Relaxed surfaces of Te10Sr12BiCa4As3 (R3m)

Miller indices refer to the conventional cell with roughly a = 4.8 Å, c = 161.3 Å. A slab's termination, or an adsorbate's site, needn't be the most stable one. Unless it was free, the lattice is the bulk crystal's, which may come from another functional.

A (0001) slab (3 As, 1 Bi, 4 Ca, 12 Sr and 10 Te atoms), relaxed in r2SCAN+rVV10 with the first 24 atoms held:
30
Lattice="4.7744 0 0 -2.3872 4.1348 0 0 0 67.0146" pbc="T T F"
Te 0 0 12.311
Sr 2.387 1.378 14.218
Te 0 2.757 16.113
Sr 0 0 18.022
Te 2.387 1.378 19.917
Sr 0 2.757 21.826
Te 0 0 23.721
Sr 2.387 1.378 25.63
Te 0 2.757 27.524
Sr 0 0 29.42
As 2.387 1.378 31.284
Ca 0 2.757 32.146
Ca 2.387 1.378 34.364
As 0 2.757 35.214
Sr 0 0 37.091
Te 2.387 1.378 38.972
Sr 0 2.757 40.88
Te 0 0 42.775
Sr 2.387 1.378 44.684
Te 0 2.757 46.579
Sr 0 0 48.488
Te 2.387 1.378 50.383
Sr 0 2.757 52.291
Te 0 0 54.187
Ca 0 0 7.69
As 2.387 1.378 8.533
Sr 0 2.757 10.423
Sr 2.387 1.378 56.082
Bi 0 2.757 58.131
Ca 0 0 59.321

A (0001) slab (3 As, 1 Bi, 4 Ca, 12 Sr and 10 Te atoms), relaxed in r2SCAN+rVV10 with the first 24 atoms held:
30
Lattice="4.7744 0 0 -2.3872 4.1348 0 0 0 67.0391" pbc="T T F"
Te 0 0 12.308
Sr 2.387 1.378 14.215
Te 0 2.757 16.11
Sr 0 0 18.019
Te 2.387 1.378 19.914
Sr 0 2.757 21.823
Te 0 0 23.718
Sr 2.387 1.378 25.627
Te 0 2.757 27.523
Sr 0 0 29.425
Bi 2.387 1.378 31.461
Ca 0 2.757 32.65
Ca 2.387 1.378 34.893
As 0 2.757 35.742
Sr 0 0 37.622
Te 2.387 1.378 39.504
Sr 0 2.757 41.412
Te 0 0 43.306
Sr 2.387 1.378 45.215
Te 0 2.757 47.11
Sr 0 0 49.02
Te 2.387 1.378 50.914
Sr 0 2.757 52.823
Te 0 0 54.717
Ca 0 0 7.681
As 2.387 1.378 8.522
Sr 0 2.757 10.415
Sr 2.387 1.378 56.612
As 0 2.757 58.505
Ca 0 0 59.346

A (0 1 -1 32) slab (12 As, 4 Bi, 16 Ca, 48 Sr and 40 Te atoms), relaxed in r2SCAN+rVV10 with the first 51 atoms held:
120
Lattice="4.7744 0 0 0 69.6118 0 0 0 29.6239" pbc="T T F"
Te 0 10.866 11.965
Ca 2.387 17.452 12.014
Sr 2.387 43.538 11.999
Sr 2.387 13.21 12.103
Te 0 45.877 12.133
Bi 0 15.659 12.327
Sr 2.387 48.217 12.268
As 0 50.533 12.383
As 2.387 54.446 13.806
Sr 0 56.771 13.929
As 2.387 19.844 13.973
Sr 0 22.172 14.098
Te 2.387 59.1 14.054
Te 2.387 24.501 14.224
Sr 0 61.449 14.197
Ca 0 52.916 14.334
Te 2.387 63.788 14.331
Sr 0 26.85 14.366
Ca 0 18.314 14.502
Te 2.387 29.189 14.5
Sr 0 66.139 14.474
Sr 0 31.54 14.643
Te 2.387 68.478 14.608
Sr 0 1.217 14.752
Te 2.387 33.879 14.778
Te 2.387 3.556 14.886
Sr 0 36.229 14.921
Sr 0 5.906 15.029
Te 2.387 38.569 15.055
Ca 0 49.453 15.061
Te 2.387 8.246 15.164
Ca 0 14.832 15.213
Sr 0 40.919 15.198
Sr 0 10.591 15.302
Te 2.387 43.257 15.332
Bi 2.387 13.039 15.526
Sr 0 45.597 15.467
As 2.387 47.913 15.582
As 0 51.826 17.005
Sr 2.387 54.152 17.128
As 0 17.225 17.172
Sr 2.387 19.553 17.297
Te 0 56.48 17.253
Te 0 21.881 17.423
Sr 2.387 58.83 17.396
Ca 2.387 50.296 17.533
Te 0 61.169 17.53
Sr 2.387 24.231 17.565
Ca 2.387 15.695 17.701
Te 0 26.57 17.699
Sr 2.387 63.519 17.673
Sr 0 27.708 7.832
Te 2.387 29.854 7.755
Sr 0 32.218 8.103
Te 2.387 34.467 8.08
Sr 0 36.811 8.374
Te 2.387 39.102 8.359
Sr 0 41.45 8.644
Te 2.387 43.763 8.63
Ca 0 54.746 8.717
Sr 0 46.117 8.9
Te 2.387 48.453 8.891
Sr 0 50.782 9.183
As 2.387 53.155 9.162
As 0 57.028 10.559
Sr 2.387 59.31 10.77
Te 0 61.655 10.821
As 0 22.621 10.923
Te 0 27.157 10.944
Sr 2.387 24.664 10.989
Ca 2.387 55.555 11.146
Sr 2.387 64.001 11.091
Te 0 66.337 11.099
Sr 2.387 29.5 11.199
Ca 2.387 21.138 11.296
Te 0 31.829 11.317
Te 0 1.42 11.371
Sr 2.387 68.69 11.371
Sr 2.387 34.194 11.457
Te 0 6.131 11.643
Te 0 36.503 11.611
Sr 2.387 3.77 11.652
Sr 2.387 38.867 11.724
Sr 2.387 8.469 11.942
Te 0 41.178 11.888
Ca 2.387 52.11 11.868
Sr 2.387 28.935 17.755
Te 0 65.817 17.765
Sr 2.387 68.157 17.945
Te 0 0.844 18.028
Te 0 31.292 17.99
Sr 2.387 33.665 18.029
Sr 2.387 3.189 18.234
Ca 2.387 46.831 18.246
Te 0 5.489 18.343
Te 0 35.993 18.276
Sr 2.387 38.376 18.305
Ca 2.387 12.072 18.461
Te 0 40.683 18.562
Sr 2.387 43.083 18.623
Sr 2.387 7.813 18.685
As 0 45.317 18.818
Bi 0 10.236 19.062
As 2.387 14.343 20.172
As 2.387 49.183 20.223
Sr 0 51.594 20.217
Te 2.387 53.871 20.49
Sr 0 56.258 20.491
Ca 0 47.614 20.679
Te 2.387 58.547 20.763
Sr 0 60.913 20.765
Ca 0 13.288 20.916
Te 2.387 63.196 21.033
Sr 0 65.533 21.018
Sr 0 0.497 21.278
Te 2.387 67.791 21.291
Te 2.387 2.718 21.555
Sr 0 4.997 21.643
Ca 0 9.089 21.92
Bi 2.387 7.264 22.266

A (11-23) slab (15 As, 5 Bi, 20 Ca, 60 Sr and 50 Te atoms), relaxed in r2SCAN+rVV10 with the first 56 atoms held:
150
Lattice="8.2695 0 0 -1.3783 53.9105 0 0 0 27.2417" pbc="T T F"
Ca 4.135 14.628 11.425
As 1.378 15.476 11.463
Sr 6.891 17.355 11.546
Te 4.135 19.234 11.63
Sr 1.378 21.14 11.714
Te 6.891 23.033 11.798
Sr 4.135 24.94 11.882
Te 1.378 26.833 11.966
Sr 6.891 28.741 12.051
Te 4.135 30.634 12.135
Sr 1.378 32.541 12.219
Te 6.891 34.433 12.303
Sr 4.135 36.327 12.387
As 1.378 38.189 12.47
Ca 6.891 39.05 12.508
Ca 1.378 41.266 12.606
As 6.891 42.115 12.644
Sr 4.135 43.99 12.727
Te 1.378 45.869 12.81
Sr 6.891 47.775 12.895
Te 4.135 49.668 12.979
Sr 1.378 51.576 13.063
Te 6.891 53.469 13.147
Sr 5.513 1.465 13.231
Te 2.757 3.358 13.315
Sr 0 5.265 13.4
Te 5.513 7.16 13.484
Sr 2.757 9.059 13.568
Bi 0 11.093 13.658
Ca 5.513 12.282 13.711
Ca 0 14.522 13.81
As 5.513 15.37 13.848
Sr 2.757 17.249 13.931
Te 0 19.128 14.014
Sr 5.513 21.034 14.099
Te 2.757 22.927 14.183
Sr 0 24.835 14.267
Te 5.513 26.728 14.351
Sr 2.757 28.635 14.436
Te 0 30.528 14.52
Sr 5.513 32.435 14.604
Te 2.757 34.327 14.688
Sr 0 36.221 14.772
As 5.513 38.084 14.855
Ca 2.757 38.944 14.893
Ca 5.513 41.161 14.991
As 2.757 42.009 15.029
Sr 0 43.884 15.112
Te 5.513 45.764 15.195
Sr 2.757 47.67 15.279
Te 0 49.563 15.363
Sr 5.513 51.47 15.448
Te 2.757 53.363 15.532
Sr 1.378 1.36 15.616
Te 6.891 3.253 15.7
Sr 4.135 5.159 15.785
Ca 6.45 39.296 7.709
As 0.871 38.593 7.853
Ca 0.935 41.387 7.863
As 6.517 42.296 7.969
Te 1.27 46.066 8.025
Te 4.091 49.902 8.212
Sr 4.045 44.108 8.275
Bi 0.118 11.678 8.354
Sr 6.834 47.942 8.354
Te 6.874 53.701 8.385
Sr 1.354 51.77 8.53
Te 2.757 3.596 8.557
Ca 5.422 12.707 8.591
Sr 5.503 1.671 8.703
Te 5.534 7.407 8.668
Sr 0.002 5.478 8.858
Sr 2.763 9.323 8.93
Ca -0.181 14.903 8.926
As 5.355 15.58 9.096
Te -0.014 19.245 9.237
Sr 2.78 17.413 9.422
Sr 5.503 21.219 9.536
Te 2.747 23.123 9.469
Te 5.514 26.923 9.645
Sr -0.005 25.044 9.712
Te 0.02 30.698 9.827
Sr 2.762 28.852 9.877
Ca 2.724 39.01 9.914
Sr 5.547 32.662 10.046
Te 2.843 34.458 10.034
Sr 0.074 36.567 9.973
As 5.478 38.258 10.228
As 2.635 42.202 10.225
Sr -0.089 44.039 10.25
Ca 5.402 41.255 10.333
Sr 2.71 47.857 10.402
Te 5.472 46.018 10.504
Te -0.024 49.781 10.63
Sr 5.494 51.676 10.595
Sr 1.368 1.581 10.769
Te 2.743 53.586 10.804
Sr 4.127 5.422 10.93
Te 6.88 3.487 10.968
Sr 6.849 9.279 11.001
Te 1.349 7.342 11.091
Bi 4.15 11.312 11.126
Ca 1.245 12.414 11.126
Te 1.352 7.113 15.867
Sr 6.84 9.014 16.125
Bi 4.126 11.048 16.186
Ca 4.101 14.319 16.167
Ca 1.203 12.144 16.327
As 1.316 15.222 16.319
Te 4.163 19.035 16.348
Sr 6.89 17.066 16.371
Sr 1.387 20.863 16.574
Te 6.922 22.791 16.553
Sr 4.174 24.679 16.716
Te 1.431 26.596 16.708
Sr 6.963 28.476 16.868
Te 4.226 30.406 16.889
Sr 4.096 36.085 16.926
Sr 1.482 32.275 17.022
Te 7.015 34.357 17.22
Ca 6.875 39.002 17.228
Sr 4.149 43.782 17.218
As 1.388 38.138 17.34
Ca 1.222 41.205 17.406
As 6.742 41.842 17.434
Sr 6.872 47.569 17.446
Te 1.355 45.506 17.626
Sr 1.37 51.379 17.61
Te 4.12 49.437 17.715
Sr 5.514 1.261 17.78
Sr 0.021 5.06 17.937
Te 6.889 53.259 17.877
Te 2.763 3.158 18.038
Sr 2.773 8.855 18.203
Te 5.527 6.939 18.273
Sr 2.802 16.981 18.404
As 5.341 15.101 18.571
Sr 5.537 20.767 18.649
Ca 5.412 12.193 18.832
Ca -0.19 14.404 18.78
Te -0.009 18.798 18.831
Sr 0.06 24.58 18.803
Bi 0.102 11.142 19.026
Te 2.787 22.683 18.958
Sr 2.882 28.353 18.958
Te 5.598 26.492 19.121
Sr 5.785 32.106 19.125
Sr 0.753 35.939 19.19
Te 0.192 30.28 19.288
Te 3.225 34.099 19.439
